Relaxed crystal structures

YZn2MoO6 (R-3m), relaxed in r2SCAN:
{"group": "R-3m", "cell": {"a": 3.472, "c": 34.004}, "sites": [["Y", "3a", 0, 0, 0], ["Zn", "6c", 0, 0, 0.2444], ["Mo", "3b", 0, 0, 0.5], ["O", "6c", 0, 0, 0.1806], ["O", "6c", 0, 0, 0.3016], ["O", "6c", 0, 0, 0.4379]]}

YZn2MoO6 (I41/acd), relaxed in r2SCAN:
{"group": "I4_1/acd", "origin": 2, "cell": {"a": 12.599, "c": 12.207}, "sites": [["Y", "16e", 0.1201, 0, 0.25], ["Zn", "8b", 0, 0.25, 0.125], ["Zn", "8a", 0, 0.25, 0.375], ["Zn", "16e", 0.3631, 0, 0.25], ["Mo", "16c", 0, 0, 0], ["O", "32g", -0.0338, 0.0334, 0.1436], ["O", "32g", 0.1482, -0.0191, 0.0588], ["O", "32g", 0.0562, 0.1554, -0.0093]]}

YMoO4 (P-1), relaxed in r2SCAN:
{"group": "P-1", "cell": {"a": 5.154, "b": 5.585, "c": 5.646, "alpha": 99.05, "beta": 101.79, "gamma": 86.71}, "sites": [["Y", "2i", -0.0375, 0.8001, 0.2003], ["Mo", "2i", 0.4696, 0.3268, 0.3125], ["O", "2i", 0.3011, 0.3628, 0.5813], ["O", "2i", 0.2642, 0.506, 0.0865], ["O", "2i", 0.2553, 0.0568, 0.1391], ["O", "2i", 0.775, 0.1511, 0.3929]]}

YZn2MoO6 (Pc), relaxed in r2SCAN:
{"group": "Pc", "cell": {"a": 5.113, "b": 35.201, "c": 5.376, "beta": 93.42}, "sites": [["Y", "2a", -0.0012, 0.0368, 0.2481], ["Y", "2a", 0, 0.1155, 0.75], ["Y", "2a", 0.0136, 0.1897, 0.2453], ["Y", "2a", 0.0349, 0.2679, 0.7499], ["Mo", "2a", 0.4975, 0.0443, 0.7478], ["Mo", "2a", 0.5026, 0.1082, 0.2529], ["Mo", "2a", 0.5058, 0.1954, 0.7311], ["Mo", "2a", 0.5272, 0.2614, 0.2663], ["O", "2a", 0.2506, 0.0125, 0.5933], ["O", "2a", 0.7479, 0.0128, 0.9007], ["O", "2a", 0.259, 0.0666, 0.962], ["O", "2a", 0.7383, 0.0671, 0.5339], ["O", "2a", 0.2598, 0.0852, 0.4627], ["O", "2a", 0.7392, 0.0859, 0.0356], ["O", "2a", 0.2556, 0.1393, 0.0926], ["O", "2a", 0.7498, 0.1404, 0.4044], ["O", "2a", 0.2564, 0.1633, 0.5882], ["O", "2a", 0.7618, 0.1666, 0.9046], ["O", "2a", 0.2944, 0.2183, 0.9624], ["O", "2a", 0.7594, 0.2188, 0.5361], ["O", "2a", 0.2792, 0.2362, 0.4729], ["O", "2a", 0.7848, 0.2445, 0.0624], ["O", "2a", 0.2621, 0.2891, 0.1164], ["O", "2a", 0.6876, 0.2914, 0.5147], ["O", "2a", 0.1844, 0.3291, 0.6929], ["O", "2a", 0.7215, 0.3329, 1.0335], ["Zn", "2a", 0.5645, 0.3361, 0.6997], ["Zn", "2a", 0.0922, 0.3391, 1.0477], ["O", "2a", 0.7051, 0.3817, 0.5497], ["O", "2a", 0.2211, 0.3832, 0.214], ["Zn", "2a", 0.0869, 0.3792, 0.5492], ["Zn", "2a", 0.6051, 0.379, 0.1928], ["O", "2a", 0.2075, 0.4272, 0.7053], ["O", "2a", 0.712, 0.4284, 1.0545], ["Zn", "2a", 0.5924, 0.4289, 0.7001], ["Zn", "2a", 0.0952, 0.4299, 1.047], ["O", "2a", 0.7114, 0.4763, 0.5568], ["O", "2a", 0.2118, 0.477, 0.2071], ["Zn", "2a", 0.0952, 0.4754, 0.548], ["Zn", "2a", 0.5964, 0.4759, 0.2019]]}

YZn2MoO6 (P1), relaxed in r2SCAN:
{"group": "P1", "cell": {"a": 5.339, "b": 5.54, "c": 32.919, "alpha": 90.14, "beta": 94.07, "gamma": 90.26}, "sites": [["Y", "1a", 0, 0, 0], ["Y", "1a", 0.014, 0.025, 0.8385], ["Y", "1a", 0.0456, 0.0245, 0.6864], ["Y", "1a", 0.0822, 0.0188, 0.5342], ["Y", "1a", 0.4877, 0.5404, 0.9989], ["Y", "1a", 0.5177, 0.5491, 0.8387], ["Y", "1a", 0.5446, 0.5464, 0.6863], ["Y", "1a", 0.5681, 0.5461, 0.5343], ["Zn", "1a", 0.0096, 0.4545, 0.3505], ["Zn", "1a", 0.134, 0.951, 0.3985], ["Zn", "1a", 0.399, 0.6586, 0.1021], ["Zn", "1a", 0.4273, 0.1421, 0.155], ["Zn", "1a", 0.4443, 0.6303, 0.2009], ["Zn", "1a", 0.4662, 0.1278, 0.2526], ["Zn", "1a", 0.4826, 0.6279, 0.299], ["Zn", "1a", 0.5093, 0.1338, 0.3507], ["Zn", "1a", 0.5112, 0.0521, 0.0506], ["Zn", "1a", 0.634, 0.634, 0.3986], ["Zn", "1a", 0.9045, 0.9049, 0.1102], ["Zn", "1a", 0.9208, 0.4349, 0.1558], ["Zn", "1a", 0.9456, 0.9496, 0.2036], ["Zn", "1a", 0.9651, 0.4563, 0.2527], ["Zn", "1a", 0.9826, 0.9569, 0.3001], ["Zn", "1a", 0.994, 0.4968, 0.0509], ["Mo", "1a", 0.0312, 0.4837, 0.7624], ["Mo", "1a", 0.0587, 0.4819, 0.6098], ["Mo", "1a", 0.152, 0.4507, 0.458], ["Mo", "1a", 0.4831, 0.1048, 0.9163], ["Mo", "1a", 0.5304, 0.0892, 0.7623], ["Mo", "1a", 0.5614, 0.0884, 0.6103], ["Mo", "1a", 0.6511, 0.123, 0.4597], ["Mo", "1a", 0.9841, 0.4719, 0.9138], ["O", "1a", 0.0066, 0.6326, 0.4049], ["O", "1a", 0.0483, 0.5932, 0.1093], ["O", "1a", 0.0594, 0.1076, 0.1538], ["O", "1a", 0.0739, 0.6165, 0.2036], ["O", "1a", 0.0945, 0.123, 0.2519], ["O", "1a", 0.1077, 0.6548, 0.9553], ["O", "1a", 0.1138, 0.6249, 0.3023], ["O", "1a", 0.1362, 0.129, 0.3476], ["O", "1a", 0.1719, 0.6952, 0.8008], ["O", "1a", 0.194, 0.1786, 0.9436], ["O", "1a", 0.1983, 0.6933, 0.6484], ["O", "1a", 0.2243, 0.6986, 0.4953], ["O", "1a", 0.229, 0.3608, 0.8772], ["O", "1a", 0.2482, 0.281, 0.0303], ["O", "1a", 0.2624, 0.3513, 0.7259], ["O", "1a", 0.2714, 0.7728, 0.0405], ["O", "1a", 0.2906, 0.3479, 0.5739], ["O", "1a", 0.2974, 0.2205, 0.7982], ["O", "1a", 0.3268, 0.2193, 0.6462], ["O", "1a", 0.3538, 0.2167, 0.4952], ["O", "1a", 0.3704, 0.8897, 0.8769], ["O", "1a", 0.3908, 0.8767, 0.7237], ["O", "1a", 0.4195, 0.8741, 0.5719], ["O", "1a", 0.4556, 0.4082, 0.4303], ["O", "1a", 0.5087, 0.9563, 0.4063], ["O", "1a", 0.5525, 0.4748, 0.1506], ["O", "1a", 0.5575, 0.9747, 0.1095], ["O", "1a", 0.5749, 0.9651, 0.2037], ["O", "1a", 0.5927, 0.4631, 0.2504], ["O", "1a", 0.6136, 0.9617, 0.3025], ["O", "1a", 0.6224, 0.9099, 0.9535], ["O", "1a", 0.6347, 0.4595, 0.3469], ["O", "1a", 0.6705, 0.3917, 0.9412], ["O", "1a", 0.6706, 0.8768, 0.8003], ["O", "1a", 0.6997, 0.8762, 0.6485], ["O", "1a", 0.7196, 0.8761, 0.4938], ["O", "1a", 0.7367, 0.2141, 0.8781], ["O", "1a", 0.7474, 0.2645, 0.0258], ["O", "1a", 0.7628, 0.2209, 0.7259], ["O", "1a", 0.7633, 0.7677, 0.0358], ["O", "1a", 0.7916, 0.2173, 0.5734], ["O", "1a", 0.7972, 0.3519, 0.7984], ["O", "1a", 0.825, 0.3501, 0.646], ["O", "1a", 0.8396, 0.3651, 0.4926], ["O", "1a", 0.8638, 0.6969, 0.8757], ["O", "1a", 0.8914, 0.6947, 0.7239], ["O", "1a", 0.9191, 0.6925, 0.5712], ["O", "1a", 0.954, 0.1686, 0.4313]]}

YZn2MoO6 (P21/c), relaxed in r2SCAN:
{"group": "P2_1/c", "cell": {"a": 5.793, "b": 8.521, "c": 10.757, "beta": 90.31}, "sites": [["Y", "4e", 0.266, 0.0102, 0.0993], ["Zn", "4e", 0.7447, 0.6959, 0.0783], ["Zn", "4e", 0.7527, 0.2977, 0.0551], ["Mo", "4e", 0.1815, 0.4193, 0.1953], ["O", "4e", 0.0062, 0.1655, 0.9888], ["O", "4e", 0.5058, 0.1748, 0.9879], ["O", "4e", 0.2473, 0.4879, 0.0353], ["O", "4e", 0.8589, 0.41, 0.2064], ["O", "4e", 0.3587, 0.5316, 0.2944], ["O", "4e", 0.2504, 0.2167, 0.2415]]}

YZn2MoO6 (C2/m), relaxed in r2SCAN:
{"group": "C2/m", "cell": {"a": 9.998, "b": 9.128, "c": 5.587, "beta": 96}, "sites": [["Y", "4g", 0, 0.1777, 0], ["Zn", "4i", 0.1639, 0, 0.5249], ["Zn", "4i", 0.3213, 0, 0.9727], ["Mo", "4h", 0, 0.3447, 0.5], ["O", "4i", 0.1313, 0, 0.8805], ["O", "4i", 0.3656, 0, 0.6287], ["O", "8j", 0.1005, 0.3535, 0.8037], ["O", "8j", 0.106, 0.1869, 0.3729]]}

YZn2MoO6 (P1), relaxed in r2SCAN:
{"group": "P1", "cell": {"a": 5.304, "b": 5.316, "c": 5.635, "alpha": 62.06, "beta": 89.94, "gamma": 60.99}, "sites": [["Y", "1a", 0, 0, 0], ["Zn", "1a", 0.2881, 0.4236, 0.8432], ["Zn", "1a", 0.7782, 0.4606, 0.3242], ["Mo", "1a", 0.5008, 0.003, 0.4838], ["O", "1a", 0.1211, 0.474, 0.204], ["O", "1a", 0.2703, 0.872, 0.6908], ["O", "1a", 0.4236, 0.9113, 0.1929], ["O", "1a", 0.5932, 0.1871, 0.6824], ["O", "1a", 0.6929, 0.2073, 0.2114], ["O", "1a", 0.8837, 0.5471, 0.6698]]}

YZn2MoO6 (Pca21), relaxed in r2SCAN:
{"group": "Pca2_1", "cell": {"a": 5.586, "b": 32.81, "c": 5.335}, "sites": [["Zn", "4a", 0.4161, 0.0251, 0.8582], ["O", "4a", 0.416, 0.0237, 0.486], ["Zn", "4a", 0.5859, 0.0717, 0.355], ["O", "4a", 0.5832, 0.0749, 0.9841], ["Zn", "4a", 0.408, 0.1226, 0.8584], ["O", "4a", 0.4154, 0.1195, 0.4863], ["Zn", "4a", 0.5931, 0.1705, 0.4598], ["O", "4a", 0.5862, 0.1781, 0.8325], ["O", "4a", 0.3686, 0.2016, 0.2642], ["Mo", "4a", 0.4138, 0.2307, 0.9533], ["O", "4a", 0.6533, 0.2649, 0.0022], ["O", "4a", 0.3358, 0.2622, 0.6181], ["Y", "4a", 0.5195, 0.3102, 0.3519], ["O", "4a", 0.3188, 0.3432, 0.0483], ["O", "4a", 0.6555, 0.3421, 0.6824], ["Mo", "4a", 0.4298, 0.3828, 0.7929], ["O", "4a", 0.6221, 0.4216, 0.8983], ["O", "4a", 0.3623, 0.4081, 0.4568], ["Y", "4a", 0.5155, 0.466, 0.2665], ["O", "4a", 0.2581, 0.497, 1.0162]]}

YZn2MoO6 (P-1), relaxed in r2SCAN:
{"group": "P-1", "cell": {"a": 6.727, "b": 6.96, "c": 5.465, "alpha": 97.16, "beta": 101.36, "gamma": 76.69}, "sites": [["Mo", "2i", 0.0766, 0.9166, 0.2196], ["Y", "2i", 0.6515, 0.3641, 0.2709], ["Zn", "2i", 0.1698, 0.3991, 0.1999], ["Zn", "2i", 0.6355, 0.826, 0.2953], ["O", "2i", 0.9812, 0.218, 0.1205], ["O", "2i", 0.8122, 0.0138, 0.3665], ["O", "2i", 0.1, 0.6719, 0.3462], ["O", "2i", 0.3275, 0.933, 0.1887], ["O", "2i", 0.3515, 0.3893, 0.9684], ["O", "2i", 0.5985, 0.6555, 0.5221]]}

YZn2MoO6 (P42/n), relaxed in r2SCAN:
{"group": "P4_2/n", "origin": 2, "cell": {"a": 7.614, "c": 7.644}, "sites": [["Y", "4e", 0.75, 0.25, 0.2185], ["Zn", "2a", 0.25, 0.25, 0.25], ["Zn", "2b", 0.25, 0.25, 0.75], ["Zn", "4c", 0, 0, 0], ["Mo", "4d", 0, 0, 0.5], ["O", "8g", 0.0395, 0.2405, 0.5978], ["O", "8g", 0.0542, 0.0786, 0.2676], ["O", "8g", 0.0729, 0.7488, 0.0322]]}

YZn2MoO6 (Pca21), relaxed in r2SCAN:
{"group": "Pca2_1", "cell": {"a": 5.55, "b": 16.364, "c": 5.345}, "sites": [["Zn", "4a", 0.4096, 0.0548, 0.9693], ["O", "4a", 0.4215, 0.0423, 0.3393], ["Zn", "4a", 0.5898, 0.1415, 0.4608], ["O", "4a", 0.58, 0.1548, 0.8268], ["O", "4a", 0.3771, 0.2097, 0.263], ["Mo", "4a", 0.4143, 0.2661, 0.9463], ["O", "4a", 0.6601, 0.3316, -0.0257], ["O", "4a", 0.3272, 0.3311, 0.6141], ["Y", "4a", 0.4999, 0.4307, 0.3451], ["O", "4a", 0.2582, 0.5009, 0.0931]]}

YZn2MoO6 (Pc), relaxed in r2SCAN:
{"group": "Pc", "cell": {"a": 33.04, "b": 5.529, "c": 5.296, "beta": 91.8}, "sites": [["Zn", "2a", 0.0252, 0.1667, 0.965], ["O", "2a", 0.0238, 0.1688, 0.3385], ["Zn", "2a", 0.072, 0.3348, 0.4766], ["O", "2a", 0.0749, 0.3298, 0.8508], ["Zn", "2a", 0.1239, 0.1638, 0.9848], ["O", "2a", 0.1207, 0.1706, 0.3575], ["Zn", "2a", 0.1688, 0.3397, 0.4942], ["O", "2a", 0.1754, 0.3302, 0.8633], ["O", "2a", 0.205, 0.1312, 0.3117], ["Mo", "2a", 0.2309, 0.1641, 0.9917], ["O", "2a", 0.2664, 0.4119, 0.0434], ["O", "2a", 0.2666, 0.0693, 0.6789], ["Y", "2a", 0.3062, 0.2612, 0.3919], ["O", "2a", 0.3458, 0.0654, 0.0997], ["O", "2a", 0.3433, 0.4095, 0.7274], ["Mo", "2a", 0.382, 0.1971, 0.8556], ["O", "2a", 0.4202, 0.4094, 0.984], ["O", "2a", 0.4177, 0.0656, 0.6095], ["Y", "2a", 0.4582, 0.2608, 0.3202], ["O", "2a", 0.4971, 0.071, 0.028], ["O", "2a", 0.4959, 0.4049, 0.6602], ["Mo", "2a", 0.5345, 0.1881, 0.7757], ["O", "2a", 0.5722, 0.3837, 0.899], ["O", "2a", 0.5638, 0.0937, 0.4808], ["Y", "2a", 0.6184, 0.2571, 0.2538], ["O", "2a", 0.6518, 0.0082, 0.0114], ["O", "2a", 0.6534, 0.5094, 0.0103], ["Y", "2a", 0.6875, 0.7537, 0.2704], ["O", "2a", 0.7358, 0.9097, 0.9151], ["O", "2a", 0.7368, 0.5782, 0.5519], ["Mo", "2a", 0.769, 0.6653, 0.8919], ["O", "2a", 0.7966, 0.6274, 0.2162], ["O", "2a", 0.8247, 0.8289, 0.7865], ["Zn", "2a", 0.8309, 0.839, 0.4192], ["Zn", "2a", 0.8757, 0.663, 0.9322], ["O", "2a", 0.8796, 0.6712, 0.3063], ["Zn", "2a", 0.9279, 0.8353, 0.4466], ["O", "2a", 0.9252, 0.8294, 0.8196], ["Zn", "2a", 0.9746, 0.6666, 0.9544], ["O", "2a", 0.9763, 0.6688, 0.3286]]}

YZn2MoO6 (Pca21), relaxed in r2SCAN:
{"group": "Pca2_1", "cell": {"a": 5.635, "b": 16, "c": 5.461}, "sites": [["Y", "4a", 0.014, 0.0685, 0], ["Zn", "4a", 0.0918, 0.3554, 0.0676], ["Zn", "4a", 0.0998, 0.5526, 0.9663], ["Mo", "4a", 0.0915, 0.7634, 0.0612], ["O", "4a", 0.0875, 0.5384, 0.6056], ["O", "4a", 0.0944, 0.3393, 0.431], ["O", "4a", 0.1382, 0.6985, 0.3577], ["O", "4a", 0.1313, 0.1629, 0.6225], ["O", "4a", 0.1412, 0.8189, 0.7137], ["O", "4a", 0.2401, 0.9956, 0.249]]}
